Relaxed structures: W3RhB3

In W3RhB3, one B atom in 18 (next to 2 B) was replaced by C or S. All runs used one cell of 42 atoms, in which the atoms and the lattice relaxed.

W3RhB3 (Cmcm), relaxed in HSE06:
{"group": "Cmcm", "cell": {"a": 3.184, "b": 8.61, "c": 11.048}, "sites": [["B", "4c", 0, 0.29, 0.75], ["B", "8f", 0, 0.4072, 0.6105], ["Rh", "4a", 0, 0, 0], ["W", "4c", 0, 0.0008, 0.25], ["W", "8f", 0, 0.2856, 0.1134]]}

W3RhB3 (Cmcm), relaxed in HSE12s:
{"group": "Cmcm", "cell": {"a": 3.178, "b": 8.584, "c": 11.031}, "sites": [["B", "4c", 0, 0.2899, 0.75], ["B", "8f", 0, 0.4071, 0.6104], ["Rh", "4a", 0, 0, 0], ["W", "4c", 0, 0.0009, 0.25], ["W", "8f", 0, 0.2859, 0.1134]]}

C substituting for B (next to 2 B) in W3RhB3 (Cmcm), 1 in 18, relaxed in r2SCAN:
{"group": "Amm2", "cell": {"a": 11.061, "b": 9.574, "c": 8.646}, "sites": [["B", "2a", 0, 0, 0.043], ["B", "4c", 0.1394, 0, 0.9253], ["B", "4c", 0.3619, 0, 0.7444], ["B", "4d", 0, 0.1664, 0.5435], ["B", "4e", 0.5, 0.1661, 0.1227], ["B", "8f", 0.1387, 0.166, 0.4269], ["B", "8f", 0.3603, 0.1663, 0.237], ["C", "2b", 0.5, 0, 0.6333], ["Rh", "4c", 0.2502, 0, 0.3336], ["Rh", "8f", 0.2503, 0.1691, 0.8341], ["W", "2a", 0, 0, 0.333], ["W", "2b", 0.5, 0, 0.3268], ["W", "4c", 0.1371, 0, 0.6196], ["W", "4c", 0.3638, 0, 0.0458], ["W", "4d", 0, 0.1669, 0.8337], ["W", "4e", 0.5, 0.1701, 0.8329], ["W", "8f", 0.1372, 0.1667, 0.1183], ["W", "8f", 0.3675, 0.1639, 0.549]]}

C substituting for B (next to 2 B) in W3RhB3 (Cmcm), 1 in 18, relaxed in PBEsol:
{"group": "Amm2", "cell": {"a": 11.014, "b": 9.555, "c": 8.617}, "sites": [["B", "2a", 0, 0, 0.0429], ["B", "4c", 0.1397, 0, 0.9246], ["B", "4c", 0.3617, 0, 0.7454], ["B", "4d", 0, 0.1663, 0.5435], ["B", "4e", 0.5, 0.1662, 0.1226], ["B", "8f", 0.1389, 0.1659, 0.4264], ["B", "8f", 0.36, 0.1664, 0.2374], ["C", "2b", 0.5, 0, 0.6335], ["Rh", "4c", 0.2502, 0, 0.3334], ["Rh", "8f", 0.2503, 0.1692, 0.8342], ["W", "2a", 0, 0, 0.3326], ["W", "2b", 0.5, 0, 0.3273], ["W", "4c", 0.1375, 0, 0.6197], ["W", "4c", 0.3635, 0, 0.0456], ["W", "4d", 0, 0.167, 0.8332], ["W", "4e", 0.5, 0.17, 0.8334], ["W", "8f", 0.1375, 0.1668, 0.1183], ["W", "8f", 0.3673, 0.1633, 0.5489]]}

C substituting for B (next to 2 B) in W3RhB3 (Cmcm), 1 in 18, relaxed in HSE06:
{"group": "Amm2", "cell": {"a": 11.026, "b": 9.545, "c": 8.619}, "sites": [["B", "2a", 0, 0, 0.0426], ["B", "4c", 0.1398, 0, 0.9246], ["B", "4c", 0.3612, 0, 0.7447], ["B", "4d", 0, 0.1664, 0.5429], ["B", "4e", 0.5, 0.166, 0.1236], ["B", "8f", 0.1393, 0.166, 0.4261], ["B", "8f", 0.3597, 0.1664, 0.2378], ["C", "2b", 0.5, 0, 0.6339], ["Rh", "4c", 0.2501, 0, 0.3336], ["Rh", "8f", 0.2502, 0.1689, 0.8341], ["W", "2a", 0, 0, 0.3323], ["W", "2b", 0.5, 0, 0.3277], ["W", "4c", 0.1374, 0, 0.6193], ["W", "4c", 0.3637, 0, 0.0463], ["W", "4d", 0, 0.1669, 0.8329], ["W", "4e", 0.5, 0.1698, 0.8333], ["W", "8f", 0.1374, 0.1668, 0.1181], ["W", "8f", 0.3676, 0.1639, 0.5492]]}

S substituting for B (next to 2 B) in W3RhB3 (Cmcm), 1 in 18, relaxed in r2SCAN:
{"group": "Amm2", "cell": {"a": 11.12, "b": 9.66, "c": 8.654}, "sites": [["B", "2a", 0, 0, 0.0417], ["B", "4c", 0.1389, 0, 0.9243], ["B", "4c", 0.3405, 0, 0.7531], ["B", "4d", 0, 0.1666, 0.5444], ["B", "4e", 0.5, 0.1649, 0.1212], ["B", "8f", 0.1368, 0.1639, 0.4292], ["B", "8f", 0.3613, 0.1653, 0.2391], ["Rh", "4c", 0.2499, 0, 0.3333], ["Rh", "8f", 0.2484, 0.1729, 0.8332], ["S", "2b", 0.5, 0, 0.6166], ["W", "2a", 0, 0, 0.3332], ["W", "2b", 0.5, 0, 0.3203], ["W", "4c", 0.1349, 0, 0.6205], ["W", "4c", 0.3625, 0, 0.0453], ["W", "4d", 0, 0.1675, 0.8343], ["W", "4e", 0.5, 0.1681, 0.8331], ["W", "8f", 0.1359, 0.1659, 0.1174], ["W", "8f", 0.3611, 0.1714, 0.5484]]}

S substituting for B (next to 2 B) in W3RhB3 (Cmcm), 1 in 18, relaxed in PBEsol:
{"group": "Amm2", "cell": {"a": 11.073, "b": 9.644, "c": 8.622}, "sites": [["B", "2a", 0, 0, 0.0416], ["B", "4c", 0.1392, 0, 0.9235], ["B", "4c", 0.342, 0, 0.753], ["B", "4d", 0, 0.1666, 0.5446], ["B", "4e", 0.5, 0.1648, 0.1215], ["B", "8f", 0.1371, 0.1641, 0.4284], ["B", "8f", 0.3612, 0.1653, 0.2402], ["Rh", "4c", 0.2498, 0, 0.3334], ["Rh", "8f", 0.2483, 0.1724, 0.8332], ["S", "2b", 0.5, 0, 0.6153], ["W", "2a", 0, 0, 0.3329], ["W", "2b", 0.5, 0, 0.3217], ["W", "4c", 0.1353, 0, 0.6205], ["W", "4c", 0.3621, 0, 0.0455], ["W", "4d", 0, 0.1676, 0.8339], ["W", "4e", 0.5, 0.1674, 0.8333], ["W", "8f", 0.1361, 0.1658, 0.1176], ["W", "8f", 0.3606, 0.1716, 0.5482]]}

S substituting for B (next to 2 B) in W3RhB3 (Cmcm), 1 in 18, relaxed in r2SCAN+SOC:
{"group": "Amm2", "cell": {"a": 11.123, "b": 9.658, "c": 8.65}, "sites": [["B", "2a", 0, 0, 0.0415], ["B", "4c", 0.139, 0, 0.9242], ["B", "4c", 0.3405, 0, 0.7531], ["B", "4d", 0, 0.1666, 0.5443], ["B", "4e", 0.5, 0.1649, 0.1213], ["B", "8f", 0.1368, 0.1639, 0.4291], ["B", "8f", 0.3614, 0.1652, 0.2392], ["Rh", "4c", 0.25, 0, 0.3334], ["Rh", "8f", 0.2484, 0.1729, 0.8332], ["S", "2b", 0.5, 0, 0.6166], ["W", "2a", 0, 0, 0.3333], ["W", "2b", 0.5, 0, 0.3203], ["W", "4c", 0.1348, 0, 0.6206], ["W", "4c", 0.3625, 0, 0.0452], ["W", "4d", 0, 0.1675, 0.8343], ["W", "4e", 0.5, 0.1682, 0.833], ["W", "8f", 0.1357, 0.1658, 0.1175], ["W", "8f", 0.3609, 0.1713, 0.5483]]}

S substituting for B (next to 2 B) in W3RhB3 (Cmcm), 1 in 18, relaxed in HSE06:
{"group": "Amm2", "cell": {"a": 11.086, "b": 9.633, "c": 8.627}, "sites": [["B", "2a", 0, 0, 0.0417], ["B", "4c", 0.1393, 0, 0.9241], ["B", "4c", 0.3378, 0, 0.7535], ["B", "4d", 0, 0.1668, 0.5438], ["B", "4e", 0.5, 0.165, 0.1217], ["B", "8f", 0.1371, 0.1636, 0.4287], ["B", "8f", 0.3605, 0.1655, 0.2393], ["Rh", "4c", 0.2498, 0, 0.3334], ["Rh", "8f", 0.2484, 0.1728, 0.8333], ["S", "2b", 0.5, 0, 0.6201], ["W", "2a", 0, 0, 0.3322], ["W", "2b", 0.5, 0, 0.3208], ["W", "4c", 0.1348, 0, 0.6202], ["W", "4c", 0.3628, 0, 0.0457], ["W", "4d", 0, 0.1673, 0.8338], ["W", "4e", 0.5, 0.1679, 0.8331], ["W", "8f", 0.1364, 0.166, 0.1171], ["W", "8f", 0.3617, 0.1706, 0.5483]]}

S substituting for B (next to 2 B) in W3RhB3 (Cmcm), 1 in 18, relaxed in HSE12s:
{"group": "Amm2", "cell": {"a": 11.064, "b": 9.615, "c": 8.604}, "sites": [["B", "2a", 0, 0, 0.0421], ["B", "4c", 0.1393, 0, 0.9245], ["B", "4c", 0.3384, 0, 0.7532], ["B", "4d", 0, 0.1669, 0.5436], ["B", "4e", 0.5, 0.1651, 0.1217], ["B", "8f", 0.1374, 0.1637, 0.4285], ["B", "8f", 0.3603, 0.1656, 0.2393], ["Rh", "4c", 0.2498, 0, 0.3333], ["Rh", "8f", 0.2484, 0.1723, 0.8332], ["S", "2b", 0.5, 0, 0.6201], ["W", "2a", 0, 0, 0.3323], ["W", "2b", 0.5, 0, 0.3208], ["W", "4c", 0.1348, 0, 0.6202], ["W", "4c", 0.3627, 0, 0.0457], ["W", "4d", 0, 0.1673, 0.8339], ["W", "4e", 0.5, 0.168, 0.8331], ["W", "8f", 0.1366, 0.1661, 0.1174], ["W", "8f", 0.3617, 0.1705, 0.548]]}
